Relaxed structures from a DFT study of the threading mixed (a+c) dislocation in GaN (P63mc)

They can include metastable forms and reference structures, such as a clean host or a free molecule. Learned potentials proposed many of the starting structures, and made any amorphous part.

A clean dipole's atoms and cell (168 Ga and 168 N atoms), relaxed in r2SCAN:
336
Lattice="19.3148 -19.272 2.5357 18.9977 19.272 -3.1084 0 0 5.1837" pbc="T T T"
N 24.989 11.931 -2.003
N 12.185 11.993 -1.906
Ga 28.141 10.075 -1.759
N 21.837 11.906 -1.765
N 15.443 11.91 -1.71
N 18.666 11.914 -1.668
N 23.499 14.634 -1.723
N 20.391 14.661 -1.57
N 17.212 14.661 -1.538
Ga 25.005 10.11 -1.395
Ga 12.146 10.091 -1.324
N 19.091 17.422 -1.333
Ga 13.774 7.245 -1.163
Ga 23.475 7.367 -1.211
Ga 21.836 10.08 -1.15
Ga 23.45 12.802 -1.183
Ga 15.384 10.046 -1.112
Ga 18.628 10.076 -1.056
Ga 13.832 12.837 -1.124
Ga 17.056 7.333 -1.009
Ga 20.277 7.369 -1.028
Ga 17.073 12.801 -1.003
Ga 20.285 12.812 -1.026
Ga 15.594 4.584 -0.87
Ga 22.007 4.668 -0.919
Ga 15.641 15.562 -0.855
Ga 22.001 15.566 -0.918
Ga 18.835 4.629 -0.817
Ga 18.842 15.561 -0.839
Ga 20.743 1.898 -0.56
N 29.31 2.151 -0.574
Ga 37.137 0.913 -0.48
Ga 14.476 1.84 -0.458
Ga 17.618 1.87 -0.504
Ga 33.99 0.933 -0.402
N 31.142 4.723 -0.426
Ga 30.797 1.058 -0.257
N 5.574 4.604 -0.158
Ga 16.45 -0.942 -0.095
Ga 8.115 0.734 -0.078
N 29.652 7.418 -0.061
Ga 5.1 0.885 0.024
Ga 32.705 3.727 -0.027
Ga 13.269 -1.067 0.057
Ga 1.966 0.915 0.056
N 28.032 4.764 0.134
N 7.381 7.304 0.138
N 27.779 -1.523 0.185
N 8.952 4.397 0.217
N 28.087 10.11 0.182
Ga 24.828 -3.584 0.26
Ga 3.892 3.685 0.323
Ga 31.264 6.485 0.349
N 10.118 1.51 0.397
Ga 29.634 3.78 0.361
N 26.52 7.428 0.38
Ga 7.142 3.611 0.477
N 10.598 7.236 0.489
N 29.922 -4.324 0.583
N 12.185 10.105 0.648
N 24.952 10.142 0.551
Ga 26.641 -6.251 0.695
Ga 12.153 -3.775 0.685
N 25.117 4.628 0.744
N 23.435 7.373 0.738
N 12.233 4.301 0.793
Ga 28.146 6.521 0.804
N 13.796 7.227 0.81
N 21.805 10.094 0.798
N 23.405 12.848 0.763
N 13.857 12.853 0.84
N 33.282 -4.55 0.908
Ga 28.179 -3.307 0.922
N 26.917 1.815 0.918
Ga 8.932 6.268 0.897
N 17.059 7.304 0.95
N 20.259 7.358 0.922
N 15.395 10.043 0.85
N 18.615 10.076 0.898
N 20.253 12.836 0.927
N 21.972 4.657 1.026
Ga 26.567 9.22 1.022
N 17.06 12.819 0.954
N 21.955 15.613 1.033
Ga 10.706 -6.509 1.142
Ga 29.868 -6.258 1.105
N 7.637 -4.605 1.079
Ga 10.495 3.306 1.143
N 15.6 4.514 1.098
N 18.836 4.592 1.138
Ga 10.549 9.13 1.109
N 15.621 15.603 1.104
N 18.803 15.598 1.116
N 9.346 -1.801 1.202
N 32.11 -1.754 1.223
N 35.276 -1.845 1.218
N 23.739 1.981 1.228
Ga 26.746 3.692 1.214
Ga 25.034 11.945 1.235
Ga 12.16 6.233 1.307
Ga 25.064 6.471 1.259
Ga 23.435 9.203 1.338
Ga 12.166 11.982 1.303
Ga 27.498 -0.066 1.394
N 17.644 1.832 1.448
N 20.74 1.864 1.388
Ga 13.753 9.119 1.392
Ga 9.261 -3.669 1.538
Ga 31.679 -3.63 1.543
N 6.189 -1.955 1.536
N 25.619 -0.582 1.534
N 37.17 0.936 1.473
N 14.491 1.731 1.49
Ga 21.889 6.498 1.54
Ga 17.015 9.159 1.533
Ga 20.237 9.192 1.514
Ga 15.43 11.891 1.51
Ga 21.862 11.909 1.471
Ga 23.541 14.637 1.518
Ga 7.622 -6.443 1.607
N 34.04 0.964 1.552
Ga 15.451 6.398 1.578
Ga 18.699 6.452 1.642
Ga 18.666 11.904 1.563
N 3.193 -1.847 1.707
N 22.724 -0.895 1.71
Ga 9.925 0.062 1.659
N 30.961 1.143 1.671
Ga 23.591 3.819 1.655
Ga 17.202 14.635 1.688
Ga 20.393 14.645 1.663
N 19.621 -0.934 1.772
N 8.043 0.623 1.824
Ga 14.007 3.604 1.769
Ga 20.472 3.727 1.83
N 16.509 -0.979 1.858
Ga 36.893 -0.928 1.941
Ga 25.321 1.241 1.945
Ga 17.283 3.696 1.87
N 32.72 3.782 1.921
Ga 19.074 17.401 1.9
Ga 6.113 -3.789 1.991
N 13.448 -1.172 1.985
Ga 33.811 -0.901 1.982
N 1.992 0.94 2.009
N 5.114 0.922 1.973
N 18.407 -3.726 2.121
N 21.609 -3.697 2.096
Ga 22.345 0.976 2.094
N 24.888 -3.596 2.216
Ga 7.76 -1.197 2.242
Ga 30.98 -0.616 2.185
Ga 16.203 0.886 2.25
Ga 19.265 0.933 2.181
Ga 35.654 1.858 2.234
N 18.425 -14.633 2.282
N 21.628 -14.627 2.268
N 20.169 -6.455 2.314
N 15.262 -3.801 2.266
N 3.929 3.719 2.284
N 29.583 3.768 2.289
N 31.224 6.483 2.291
N 15.27 -14.617 2.407
N 20.174 -11.901 2.39
N 18.614 -9.191 2.434
N 21.84 -9.161 2.428
N 16.973 -6.489 2.397
N 23.416 -6.397 2.389
Ga 24.406 -1.712 2.444
Ga 4.787 -0.948 2.391
Ga 32.582 1.95 2.377
N 7.207 3.626 2.435
N 16.974 -11.906 2.466
N 23.419 -11.891 2.454
Ga 21.244 -1.825 2.497
Ga 1.693 -0.925 2.475
Ga 13.389 0.592 2.483
N 15.421 -9.196 2.59
N 25.105 -9.11 2.579
N 13.796 -6.495 2.645
N 12.117 -3.78 2.617
Ga 18.128 -1.862 2.558
N 13.808 -11.888 2.683
N 26.705 -6.216 2.673
Ga 15.066 -1.967 2.699
Ga 6.791 1.736 2.705
Ga 3.61 1.847 2.727
Ga 29.467 1.904 2.694
N 28.088 6.491 2.745
Ga 20.008 -15.577 2.836
Ga 20.039 -4.593 2.815
Ga 31.194 4.645 2.819
Ga 16.842 -15.582 2.906
N 12.251 -9.19 2.892
N 28.317 -9.111 2.868
Ga 16.877 -4.643 2.907
Ga 23.288 -4.512 2.869
N 28.396 -3.242 2.913
N 8.993 6.235 2.876
Ga 18.573 -12.823 3.02
Ga 21.774 -12.81 3.005
Ga 18.591 -7.352 3.024
Ga 21.802 -7.304 3.011
Ga 11.953 -1.917 3.012
N 28.261 0.368 2.994
N 26.511 9.185 2.963
Ga 24.995 -12.847 3.129
Ga 17.034 -10.089 3.141
Ga 20.228 -10.07 3.056
Ga 23.455 -10.04 3.115
N 10.655 -6.486 3.083
N 29.934 -6.243 3.085
N 10.716 3.235 3.133
Ga 5.599 4.551 3.06
N 10.582 9.114 3.084
Ga 15.406 -12.821 3.165
Ga 15.417 -7.369 3.192
Ga 25.063 -7.218 3.165
Ga 13.73 -4.653 3.16
Ga 26.665 -4.292 3.226
N 10.732 -0.383 3.236
N 26.639 3.581 3.173
N 24.996 6.412 3.21
Ga 29.717 7.382 3.183
Ga 26.677 -10.088 3.326
N 12.217 6.225 3.286
Ga 7.356 7.266 3.348
N 23.394 9.178 3.287
Ga 13.871 -10.09 3.371
Ga 8.969 4.306 3.436
Ga 28.165 4.692 3.379
N 13.777 9.117 3.362
Ga 12.282 -7.384 3.525
Ga 28.272 -7.216 3.492
N 9.169 -3.57 3.495
N 31.725 -3.584 3.508
N 15.467 6.386 3.54
N 21.85 6.453 3.488
N 17.019 9.16 3.49
N 20.218 9.179 3.463
N 7.558 -6.387 3.559
N 23.543 3.713 3.601
N 18.679 6.426 3.596
Ga 26.586 7.391 3.626
Ga 10.719 -10.067 3.728
Ga 10.694 -4.683 3.711
N 14.041 3.566 3.731
Ga 10.558 7.213 3.697
Ga 29.929 -4.367 3.788
Ga 28.72 -1.339 3.785
N 17.253 3.65 3.827
N 20.426 3.675 3.782
N 6.072 -3.684 3.935
N 33.692 -0.868 3.926
N 36.828 -0.886 3.891
N 25.403 1.022 3.863
Ga 9.15 -7.369 3.966
N 30.612 -0.76 4.016
N 22.31 0.909 4.041
Ga 11.122 1.329 4.034
Ga 12.239 4.348 3.999
Ga 25.188 4.621 3.979
Ga 33.274 -4.606 4.123
N 19.195 0.879 4.129
N 7.871 -0.978 4.157
N 16.072 0.848 4.192
Ga 27.184 1.842 4.181
N 35.574 1.892 4.182
Ga 7.715 -4.592 4.316
N 4.77 -0.886 4.339
N 13.009 0.749 4.312
N 32.444 1.943 4.314
N 21.174 -1.885 4.447
N 24.307 -1.863 4.392
Ga 35.246 -1.873 4.448
N 1.645 -0.878 4.425
N 18.037 -1.908 4.506
Ga 9.633 -1.832 4.47
Ga 32.086 -1.845 4.459
Ga 23.847 1.974 4.483
N 14.914 -1.964 4.634
N 3.56 1.898 4.68
N 6.708 1.885 4.656
N 20.035 -15.552 4.792
N 19.994 -4.624 4.77
N 23.254 -4.568 4.835
Ga 6.322 -1.93 4.793
Ga 25.662 -0.662 4.827
N 16.859 -15.556 4.859
N 16.812 -4.666 4.853
N 11.777 -2.149 4.926
Ga 3.208 -1.869 4.943
Ga 22.7 -0.852 4.946
N 18.579 -12.805 4.973
N 21.794 -12.789 4.963
N 20.228 -10.063 5.01
N 18.564 -7.36 4.974
N 21.795 -7.319 4.969
Ga 19.585 -0.901 5.003
N 15.398 -12.798 5.112
N 25.032 -12.836 5.092
N 17.018 -10.084 5.089
N 23.473 -10.042 5.078
N 15.377 -7.394 5.136
N 25.081 -7.252 5.137
N 13.669 -4.728 5.101
N 26.637 -4.381 5.189
Ga 19.78 -17.416 5.279
N 13.834 -10.097 5.315
N 26.711 -10.106 5.298
Ga 21.571 -3.657 5.32
Ga 18.38 -3.69 5.35
Ga 18.471 -14.657 5.515
Ga 21.66 -14.654 5.494
N 12.215 -7.416 5.465
N 28.304 -7.235 5.468
Ga 20.155 -6.425 5.544
Ga 15.235 -3.737 5.501
Ga 15.333 -14.636 5.646
Ga 20.191 -11.906 5.62
Ga 16.971 -6.456 5.633
Ga 23.382 -6.38 5.612
N 10.551 -4.757 5.65
Ga 17.009 -11.912 5.703
Ga 23.419 -11.908 5.675
N 10.664 -10.087 5.669
Ga 18.623 -9.175 5.667
Ga 21.832 -9.153 5.654
Ga 15.448 -9.195 5.828
Ga 25.077 -9.127 5.793
Ga 13.851 -11.915 5.924
N 9.077 -7.406 5.902
Ga 13.825 -6.487 5.886
Ga 12.296 -9.204 6.133
Ga 28.275 -9.136 6.077
N 19.721 -17.376 7.23

A clean dipole's atoms and cell (168 Ga and 168 N atoms), relaxed in r2SCAN:
336
Lattice="19.2139 -19.3729 2.448 18.8992 19.3729 -3.2165 0 0 5.1837" pbc="T T T"
N 16.955 11.996 -1.852
N 21.712 9.215 -1.759
N 23.339 11.996 -1.778
N 15.48 14.845 -1.798
N 20.171 11.986 -1.743
N 18.729 14.77 -1.645
N 21.923 14.764 -1.622
Ga 28.044 7.449 -1.49
Ga 13.679 10.168 -1.537
Ga 15.298 7.292 -1.366
Ga 26.452 10.164 -1.356
N 20.631 17.537 -1.418
N 17.454 17.573 -1.43
Ga 16.895 10.12 -1.261
Ga 15.34 12.95 -1.304
Ga 24.915 7.426 -1.183
Ga 23.301 10.16 -1.164
Ga 24.94 12.916 -1.171
Ga 26.623 4.718 -1.106
Ga 18.55 7.351 -1.123
Ga 21.76 7.389 -1.067
Ga 20.117 10.134 -1.133
Ga 18.575 12.9 -1.114
Ga 21.776 12.908 -1.075
Ga 17.156 15.7 -0.987
Ga 20.34 4.613 -0.892
Ga 23.515 4.647 -0.917
Ga 20.361 15.673 -0.925
Ga 28.596 2.091 -0.771
Ga 25.466 1.912 -0.671
Ga 19.085 18.453 -0.701
Ga 35.343 0.976 -0.61
Ga 32.21 1.266 -0.596
Ga 19.149 1.821 -0.601
Ga 22.309 1.865 -0.609
Ga 30.32 -0.507 -0.465
N 32.571 4.784 -0.356
Ga 21.068 -0.928 -0.271
Ga 24.229 -0.89 -0.297
Ga 27.369 -0.809 -0.311
N 7.083 4.641 -0.265
Ga 12.856 0.538 -0.108
Ga 34.174 3.787 -0.097
N 10.356 4.576 -0.097
Ga 26.222 -3.632 0.047
Ga 9.887 0.84 0.047
N 8.864 7.398 -0.048
N 31.316 -4.391 0.141
Ga 3.572 0.918 0.065
Ga 6.737 0.911 0.054
N 10.525 10.21 0.113
N 12.121 7.326 0.235
Ga 16.801 -3.801 0.338
Ga 29.497 -3.551 0.266
Ga 5.447 3.695 0.277
Ga 8.657 3.664 0.346
N 29.557 4.799 0.286
Ga 28.031 -6.377 0.381
N 13.718 4.41 0.418
N 13.724 10.182 0.436
Ga 7.213 6.47 0.468
N 27.983 7.471 0.45
Ga 11.93 3.576 0.573
N 15.331 7.284 0.607
N 26.408 10.184 0.589
Ga 31.282 -6.288 0.747
N 12.21 -4.773 0.744
Ga 31.193 4.08 0.732
Ga 10.431 6.414 0.655
N 16.919 10.124 0.705
N 15.376 12.97 0.664
N 26.598 4.69 0.836
N 18.568 7.331 0.84
N 24.894 7.419 0.763
N 20.117 10.136 0.824
N 23.28 10.168 0.787
N 18.574 12.918 0.846
N 24.896 12.947 0.778
N 10.649 -7.438 0.901
Ga 15.406 -6.589 0.853
N 17.135 4.504 0.947
Ga 29.609 6.605 0.902
N 21.763 7.375 0.887
Ga 12.083 9.208 0.881
N 21.751 12.929 0.879
N 33.489 -1.653 1.019
N 23.528 4.622 1.034
Ga 13.675 6.29 1.033
N 17.135 15.728 0.974
N 20.326 15.705 1.032
Ga 13.851 -9.271 1.091
N 20.368 4.581 1.068
Ga 28.02 9.275 1.077
Ga 13.695 12.059 1.086
Ga 13.853 -4.065 1.205
N 28.653 2.009 1.179
Ga 15.278 9.176 1.204
N 7.556 -7.388 1.252
N 9.231 -4.667 1.283
Ga 33.137 -3.533 1.267
N 35.363 1.03 1.35
N 32.242 1.343 1.343
N 22.341 1.832 1.349
N 25.503 1.873 1.288
Ga 26.505 6.534 1.332
N 19.044 18.494 1.253
Ga 12.282 -6.585 1.352
N 16.02 1.633 1.374
N 19.177 1.778 1.359
Ga 28.198 3.837 1.427
Ga 16.955 6.4 1.422
Ga 18.512 9.2 1.42
Ga 24.88 9.251 1.357
Ga 16.935 11.983 1.364
Ga 15.451 14.801 1.413
Ga 10.698 -9.241 1.517
N 6.164 -4.608 1.51
N 30.301 -0.528 1.46
Ga 23.374 6.48 1.538
Ga 21.718 9.226 1.471
Ga 20.159 11.978 1.483
Ga 23.341 11.994 1.455
N 11.207 -1.986 1.58
N 27.384 -0.854 1.639
Ga 15.617 3.505 1.61
Ga 20.193 6.451 1.567
Ga 18.704 14.746 1.576
Ga 21.904 14.748 1.607
N 8.063 -1.851 1.698
N 14.77 -1.368 1.724
N 17.913 -1.061 1.745
N 21.092 -0.968 1.686
N 24.254 -0.926 1.658
Ga 25.142 3.733 1.703
Ga 9.169 -6.505 1.796
N 4.9 -1.833 1.774
Ga 35.149 -0.855 1.762
N 12.84 0.568 1.822
Ga 18.818 3.651 1.766
Ga 22.003 3.697 1.79
N 34.148 3.869 1.837
Ga 17.431 17.536 1.794
Ga 20.603 17.514 1.809
Ga 10.836 -3.824 1.866
Ga 32.12 -0.579 1.904
N 19.884 -3.753 2.043
N 23.043 -3.714 1.969
N 26.252 -3.674 2.009
N 3.598 0.942 2.02
N 6.761 0.939 2.008
N 9.902 0.881 1.998
Ga 27.163 1.034 2.01
Ga 30.364 1.476 2.048
N 23.08 -14.726 2.146
Ga 7.771 -3.71 2.149
Ga 17.679 0.826 2.126
Ga 20.816 0.908 2.101
Ga 23.979 0.949 2.069
Ga 33.855 2.015 2.147
N 19.91 -14.722 2.213
N 21.633 -6.489 2.212
N 24.827 -6.46 2.195
N 29.52 -3.558 2.212
N 5.473 3.72 2.235
N 21.64 -11.981 2.293
N 24.838 -11.969 2.275
N 23.279 -9.226 2.284
N 26.497 -9.197 2.343
N 28.067 -6.398 2.347
N 16.779 -3.885 2.276
Ga 4.635 -3.692 2.268
Ga 14.661 0.574 2.269
N 8.689 3.699 2.309
N 16.793 -14.656 2.407
N 20.103 -9.248 2.382
N 18.483 -6.54 2.395
Ga 22.728 -1.841 2.408
Ga 25.892 -1.791 2.403
Ga 29.059 -1.664 2.38
Ga 12.885 -1.401 2.423
Ga 9.711 -1.004 2.401
N 7.236 6.489 2.429
Ga 19.618 -18.453 2.546
N 18.484 -11.969 2.454
Ga 19.565 -1.886 2.462
Ga 3.351 -0.924 2.502
Ga 6.525 -0.931 2.465
N 11.963 3.596 2.531
N 31.07 3.76 2.547
N 16.946 -9.258 2.641
Ga 16.399 -2.038 2.553
N 10.467 6.432 2.622
Ga 21.486 -15.686 2.746
N 31.349 -6.291 2.725
Ga 21.502 -4.624 2.713
Ga 24.68 -4.584 2.691
Ga 11.569 1.699 2.731
Ga 2.049 1.847 2.746
Ga 5.217 1.85 2.725
Ga 8.39 1.817 2.74
N 15.343 -11.937 2.774
N 15.348 -6.563 2.792
Ga 27.938 -4.494 2.819
N 29.548 6.54 2.84
Ga 18.347 -15.677 2.859
Ga 23.233 -12.909 2.875
Ga 24.884 -10.126 2.934
Ga 23.248 -7.372 2.867
Ga 26.452 -7.326 2.923
Ga 18.398 -4.685 2.88
Ga 32.676 4.685 2.891
N 12.119 9.2 2.853
Ga 20.072 -12.92 2.964
Ga 21.706 -10.155 2.961
N 13.794 -9.241 3.031
Ga 20.098 -7.411 2.973
N 13.735 -3.783 3.023
Ga 7.103 4.614 2.956
N 13.737 6.299 3.011
N 27.972 9.244 3.018
Ga 18.561 -10.164 3.14
Ga 28.094 -10.113 3.059
Ga 10.363 4.533 3.115
N 13.718 12.07 3.06
Ga 16.948 -12.885 3.2
N 12.211 -11.896 3.221
Ga 29.687 -7.271 3.161
N 33.124 -3.531 3.221
Ga 8.853 7.381 3.168
N 15.309 9.173 3.176
Ga 16.977 -7.442 3.256
N 12.221 -6.529 3.292
Ga 15.326 -4.724 3.349
N 26.449 6.489 3.276
N 24.853 9.234 3.304
Ga 10.491 10.197 3.325
Ga 31.368 -4.424 3.378
N 28.1 3.744 3.366
N 16.981 6.379 3.388
Ga 12.082 7.301 3.444
N 18.526 9.196 3.381
Ga 15.421 -10.144 3.468
N 10.643 -9.208 3.458
N 15.544 3.519 3.545
Ga 29.703 4.745 3.531
N 20.182 6.426 3.524
N 23.34 6.448 3.489
Ga 13.838 -12.803 3.616
N 25.074 3.679 3.65
Ga 13.846 -7.446 3.69
N 9.11 -6.464 3.739
N 35.115 -0.815 3.714
N 18.773 3.62 3.724
N 21.952 3.654 3.744
Ga 13.761 4.42 3.657
N 10.742 -3.741 3.802
N 32.09 -0.565 3.84
Ga 12.272 -10.108 3.889
Ga 12.356 -4.729 3.989
N 23.914 0.895 4.025
N 27.094 0.974 3.971
N 30.297 1.36 3.987
Ga 10.714 -7.418 4.145
N 7.706 -3.661 4.095
N 17.629 0.786 4.075
N 20.76 0.859 4.055
N 33.848 2.094 4.096
N 4.584 -3.654 4.22
Ga 33.471 -1.725 4.239
N 14.624 0.547 4.202
Ga 17.088 4.555 4.16
N 28.983 -1.756 4.335
N 19.514 -1.941 4.417
N 22.675 -1.893 4.362
N 25.842 -1.848 4.358
N 12.831 -1.328 4.36
N 9.652 -0.953 4.361
N 6.468 -0.885 4.421
N 19.641 -18.422 4.502
Ga 7.582 -7.387 4.492
Ga 9.26 -4.692 4.526
N 16.397 -2.116 4.505
N 3.302 -0.883 4.457
Ga 15.995 1.709 4.596
N 21.504 -15.662 4.699
N 21.453 -4.664 4.665
Ga 6.158 -4.624 4.746
N 24.652 -4.619 4.651
N 11.506 1.782 4.689
N 2.001 1.888 4.7
N 5.173 1.89 4.68
N 8.35 1.865 4.697
N 18.353 -15.644 4.809
N 23.242 -12.892 4.83
N 23.228 -7.387 4.822
N 18.322 -4.742 4.825
N 27.928 -4.546 4.79
Ga 11.155 -2.073 4.813
N 20.065 -12.903 4.913
N 21.692 -10.152 4.912
N 24.89 -10.123 4.892
N 20.054 -7.431 4.921
N 26.457 -7.343 4.887
Ga 8.031 -1.884 4.925
N 28.118 -10.113 5.025
Ga 4.872 -1.855 5.002
Ga 14.742 -1.286 4.961
Ga 17.892 -0.999 4.966
N 16.919 -12.862 5.141
N 18.527 -10.163 5.085
N 29.723 -7.288 5.135
N 16.909 -7.472 5.199
Ga 23.02 -3.679 5.196
Ga 18.104 -17.508 5.264
N 15.21 -4.814 5.287
Ga 19.871 -3.713 5.276
Ga 19.963 -14.757 5.448
Ga 23.116 -14.753 5.375
N 15.366 -10.161 5.41
Ga 21.633 -6.463 5.444
Ga 24.81 -6.432 5.421
Ga 21.67 -11.992 5.525
Ga 24.848 -11.978 5.5
Ga 23.285 -9.216 5.513
Ga 16.867 -14.708 5.647
N 13.771 -12.845 5.556
Ga 20.129 -9.24 5.618
Ga 26.483 -9.191 5.565
N 13.773 -7.48 5.63
Ga 18.504 -6.512 5.635
Ga 18.536 -11.988 5.693
N 12.21 -10.137 5.828
Ga 16.993 -9.268 5.882
Ga 15.409 -11.974 6.015
Ga 12.279 -11.934 6.464
N 18.056 -17.458 7.218
